Relaxed structures from a DFT study of SiH2I adsorbed on Si-terminated NiSi2(111)

They can include metastable forms and reference structures, such as a clean host or a free molecule. Learned potentials proposed many of the starting structures, and made any amorphous part.

A slab (H2INi36Si73), relaxed in rev-vdW-DF2 with the first 54 atoms held:
112
Lattice="11.5344 0 0 -5.7672 9.9891 0 0 0 27.5" pbc="T T F"
Si 0 2.22 6
Si 3.845 2.22 6
Si 7.69 2.22 6
Si -1.922 5.55 6
Si 1.922 5.55 6
Si 5.767 5.55 6
Si -3.845 8.879 6
Si 0 8.879 6
Si 3.845 8.879 6
Ni 1.922 1.11 6.785
Ni 5.767 1.11 6.785
Ni 9.612 1.11 6.785
Ni 0 4.44 6.785
Ni 3.845 4.44 6.785
Ni 7.69 4.44 6.785
Ni -1.922 7.769 6.785
Ni 1.922 7.769 6.785
Ni 5.767 7.769 6.785
Si 0 0 7.57
Si 3.845 0 7.57
Si 7.69 0 7.57
Si -1.922 3.33 7.57
Si 1.922 3.33 7.57
Si 5.767 3.33 7.57
Si -3.845 6.659 7.57
Si 0 6.659 7.57
Si 3.845 6.659 7.57
Si 1.922 1.11 9.139
Si 5.767 1.11 9.139
Si 9.612 1.11 9.139
Si 0 4.44 9.139
Si 3.845 4.44 9.139
Si 7.69 4.44 9.139
Si -1.922 7.769 9.139
Si 1.922 7.769 9.139
Si 5.767 7.769 9.139
Ni 0 0 9.924
Ni 3.845 0 9.924
Ni 7.69 0 9.924
Ni -1.922 3.33 9.924
Ni 1.922 3.33 9.924
Ni 5.767 3.33 9.924
Ni -3.845 6.659 9.924
Ni 0 6.659 9.924
Ni 3.845 6.659 9.924
Si 0 2.22 10.709
Si 3.845 2.22 10.709
Si 7.69 2.22 10.709
Si -1.922 5.55 10.709
Si 1.922 5.55 10.709
Si 5.767 5.55 10.709
Si -3.845 8.879 10.709
Si 0 8.879 10.709
Si 3.845 8.879 10.709
Si -1.889 3.31 12.276
Si 1.954 3.312 12.274
Si 5.8 3.311 12.274
Si -3.812 6.64 12.274
Si 0.034 6.64 12.273
Si 3.878 6.64 12.277
Si -5.736 9.97 12.274
Si -1.89 9.97 12.263
Si 1.956 9.969 12.273
Ni 0.039 2.197 13.063
Ni 3.879 2.192 13.055
Ni 7.721 2.195 13.06
Ni -1.885 5.534 13.06
Ni 1.958 5.531 13.069
Ni 5.803 5.529 13.068
Ni -3.804 8.864 13.055
Ni 0.028 8.863 13.059
Ni 3.879 8.858 13.069
Si 3.882 4.41 13.832
Si 7.733 4.414 13.849
Si 1.952 7.753 13.835
Si 5.812 7.751 13.832
Si 1.962 1.087 13.856
Si 5.803 1.09 13.859
Si 9.649 1.093 13.855
Si 0.033 4.416 13.855
Si -1.887 7.748 13.859
Si 0.059 2.186 15.45
Si 3.899 2.187 15.434
Si 7.742 2.183 15.445
Si -1.864 5.523 15.445
Si -3.789 8.849 15.434
Si 0.048 8.852 15.438
Si 1.969 5.515 15.46
Si 5.837 5.51 15.461
Si 3.898 8.857 15.46
Ni 3.901 4.395 16.117
Ni 1.958 7.749 16.124
Ni 5.835 7.743 16.118
Ni 1.98 1.077 16.165
Ni 5.819 1.081 16.17
Ni 9.669 1.084 16.165
Ni 0.051 4.404 16.165
Ni 7.758 4.4 16.152
Ni -1.872 7.739 16.169
Si 3.9 6.627 16.849
Si -1.868 3.299 16.88
Si 1.989 3.304 16.897
Si 5.812 3.312 16.904
Si -3.806 6.63 16.904
Si 0.059 6.634 16.899
Si -5.711 9.945 16.897
Si -1.869 9.958 16.871
Si 1.974 9.951 16.899
Si 3.777 6.699 19.179
H 2.566 5.981 19.683
H 3.798 8.107 19.682
I 5.769 5.546 20.119

A slab (H2INi36Si73), relaxed in rev-vdW-DF2 with the first 54 atoms held:
112
Lattice="11.5344 0 0 -5.7672 9.9891 0 0 0 27.5" pbc="T T F"
Si 0 2.22 6
Si 3.845 2.22 6
Si 7.69 2.22 6
Si -1.922 5.55 6
Si 1.922 5.55 6
Si 5.767 5.55 6
Si -3.845 8.879 6
Si 0 8.879 6
Si 3.845 8.879 6
Ni 1.922 1.11 6.785
Ni 5.767 1.11 6.785
Ni 9.612 1.11 6.785
Ni 0 4.44 6.785
Ni 3.845 4.44 6.785
Ni 7.69 4.44 6.785
Ni -1.922 7.769 6.785
Ni 1.922 7.769 6.785
Ni 5.767 7.769 6.785
Si 0 0 7.57
Si 3.845 0 7.57
Si 7.69 0 7.57
Si -1.922 3.33 7.57
Si 1.922 3.33 7.57
Si 5.767 3.33 7.57
Si -3.845 6.659 7.57
Si 0 6.659 7.57
Si 3.845 6.659 7.57
Si 1.922 1.11 9.139
Si 5.767 1.11 9.139
Si 9.612 1.11 9.139
Si 0 4.44 9.139
Si 3.845 4.44 9.139
Si 7.69 4.44 9.139
Si -1.922 7.769 9.139
Si 1.922 7.769 9.139
Si 5.767 7.769 9.139
Ni 0 0 9.924
Ni 3.845 0 9.924
Ni 7.69 0 9.924
Ni -1.922 3.33 9.924
Ni 1.922 3.33 9.924
Ni 5.767 3.33 9.924
Ni -3.845 6.659 9.924
Ni 0 6.659 9.924
Ni 3.845 6.659 9.924
Si 0 2.22 10.709
Si 3.845 2.22 10.709
Si 7.69 2.22 10.709
Si -1.922 5.55 10.709
Si 1.922 5.55 10.709
Si 5.767 5.55 10.709
Si -3.845 8.879 10.709
Si 0 8.879 10.709
Si 3.845 8.879 10.709
Si -1.889 3.309 12.268
Si 1.955 3.318 12.276
Si 5.798 3.308 12.268
Si -3.812 6.647 12.267
Si 0.034 6.643 12.273
Si 3.876 6.643 12.272
Si -5.738 9.968 12.276
Si -1.885 9.967 12.277
Si 1.955 9.967 12.272
Ni -1.893 5.529 13.048
Ni 5.807 5.528 13.049
Ni 0.036 2.2 13.056
Ni 3.877 2.199 13.058
Ni 7.723 2.2 13.058
Ni 1.957 5.542 13.08
Ni -3.809 8.862 13.072
Ni 0.044 8.855 13.079
Ni 3.873 8.855 13.078
Si 5.801 1.09 13.845
Si 9.652 1.091 13.843
Si 0.034 4.419 13.84
Si 3.885 4.419 13.839
Si 7.728 4.42 13.846
Si 1.958 1.093 13.865
Si -1.883 7.745 13.854
Si 1.961 7.749 13.914
Si 5.803 7.745 13.854
Si 0.056 2.184 15.44
Si 3.897 2.183 15.441
Si 7.743 2.202 15.427
Si -1.884 5.513 15.416
Si 5.838 5.51 15.416
Si 1.975 5.519 15.462
Si 0.068 8.841 15.461
Si 3.887 8.846 15.459
Si -3.791 8.852 15.458
Ni 5.823 1.076 16.14
Ni 9.666 1.079 16.138
Ni 0.047 4.407 16.132
Ni 3.906 4.407 16.132
Ni 1.977 1.082 16.171
Ni 7.745 4.409 16.157
Ni -1.863 7.734 16.156
Ni 5.816 7.732 16.155
Ni 1.979 7.719 16.302
Si 7.744 0.039 16.921
Si -1.865 3.297 16.879
Si 1.976 3.305 16.913
Si 5.817 3.297 16.881
Si -3.792 6.628 16.883
Si 0.004 6.586 16.914
Si 3.947 6.586 16.905
Si -5.714 9.961 16.912
Si -1.869 9.961 16.911
Si 1.984 7.931 18.627
H 0.761 8.561 19.224
H 3.209 8.567 19.214
I 1.998 5.675 19.856

A slab (H2INi36Si73), relaxed in rev-vdW-DF2 with the first 54 atoms held:
112
Lattice="11.5344 0 0 -5.7672 9.9891 0 0 0 27.5" pbc="T T F"
Si 0 2.22 6
Si 3.845 2.22 6
Si 7.69 2.22 6
Si -1.922 5.55 6
Si 1.922 5.55 6
Si 5.767 5.55 6
Si -3.845 8.879 6
Si 0 8.879 6
Si 3.845 8.879 6
Ni 1.922 1.11 6.785
Ni 5.767 1.11 6.785
Ni 9.612 1.11 6.785
Ni 0 4.44 6.785
Ni 3.845 4.44 6.785
Ni 7.69 4.44 6.785
Ni -1.922 7.769 6.785
Ni 1.922 7.769 6.785
Ni 5.767 7.769 6.785
Si 0 0 7.57
Si 3.845 0 7.57
Si 7.69 0 7.57
Si -1.922 3.33 7.57
Si 1.922 3.33 7.57
Si 5.767 3.33 7.57
Si -3.845 6.659 7.57
Si 0 6.659 7.57
Si 3.845 6.659 7.57
Si 1.922 1.11 9.139
Si 5.767 1.11 9.139
Si 9.612 1.11 9.139
Si 0 4.44 9.139
Si 3.845 4.44 9.139
Si 7.69 4.44 9.139
Si -1.922 7.769 9.139
Si 1.922 7.769 9.139
Si 5.767 7.769 9.139
Ni 0 0 9.924
Ni 3.845 0 9.924
Ni 7.69 0 9.924
Ni -1.922 3.33 9.924
Ni 1.922 3.33 9.924
Ni 5.767 3.33 9.924
Ni -3.845 6.659 9.924
Ni 0 6.659 9.924
Ni 3.845 6.659 9.924
Si 0 2.22 10.709
Si 3.845 2.22 10.709
Si 7.69 2.22 10.709
Si -1.922 5.55 10.709
Si 1.922 5.55 10.709
Si 5.767 5.55 10.709
Si -3.845 8.879 10.709
Si 0 8.879 10.709
Si 3.845 8.879 10.709
Si -1.889 3.311 12.274
Si 1.957 3.312 12.274
Si 5.8 3.31 12.276
Si -3.811 6.639 12.274
Si 0.034 6.64 12.277
Si 3.878 6.641 12.273
Si -5.733 9.97 12.263
Si -1.887 9.97 12.274
Si 1.956 9.968 12.273
Ni 0.037 2.192 13.055
Ni 3.877 2.197 13.064
Ni 7.729 2.195 13.059
Ni -1.886 5.529 13.068
Ni 1.959 5.531 13.068
Ni 5.801 5.534 13.06
Ni -3.814 8.862 13.055
Ni 0.038 8.857 13.069
Ni 3.89 8.864 13.06
Si 0.039 4.41 13.832
Si 7.722 4.414 13.85
Si -1.89 7.751 13.831
Si 1.97 7.752 13.836
Si 1.959 1.087 13.856
Si 5.807 1.093 13.855
Si 9.652 1.09 13.859
Si 3.888 4.416 13.854
Si 5.808 7.748 13.859
Si 0.056 2.187 15.434
Si 3.897 2.185 15.449
Si 7.748 2.183 15.445
Si 5.821 5.523 15.445
Si -3.79 8.848 15.434
Si 3.907 8.851 15.439
Si -1.88 5.509 15.463
Si 1.988 5.515 15.458
Si 0.059 8.856 15.46
Ni 0.056 4.394 16.117
Ni -1.879 7.743 16.117
Ni 1.998 7.747 16.125
Ni 1.976 1.076 16.165
Ni 5.822 1.084 16.164
Ni 9.672 1.081 16.17
Ni 3.906 4.403 16.162
Ni 7.732 4.399 16.154
Ni 5.827 7.739 16.169
Si 0.056 6.627 16.849
Si -1.858 3.312 16.905
Si 1.966 3.303 16.895
Si 5.823 3.298 16.88
Si -3.774 6.63 16.906
Si 3.895 6.633 16.898
Si -1.87 9.945 16.897
Si 1.98 9.95 16.898
Si -5.711 9.958 16.871
Si 0.163 6.7 19.18
H 1.373 5.982 19.688
H 0.143 8.109 19.68
I -1.829 5.543 20.115
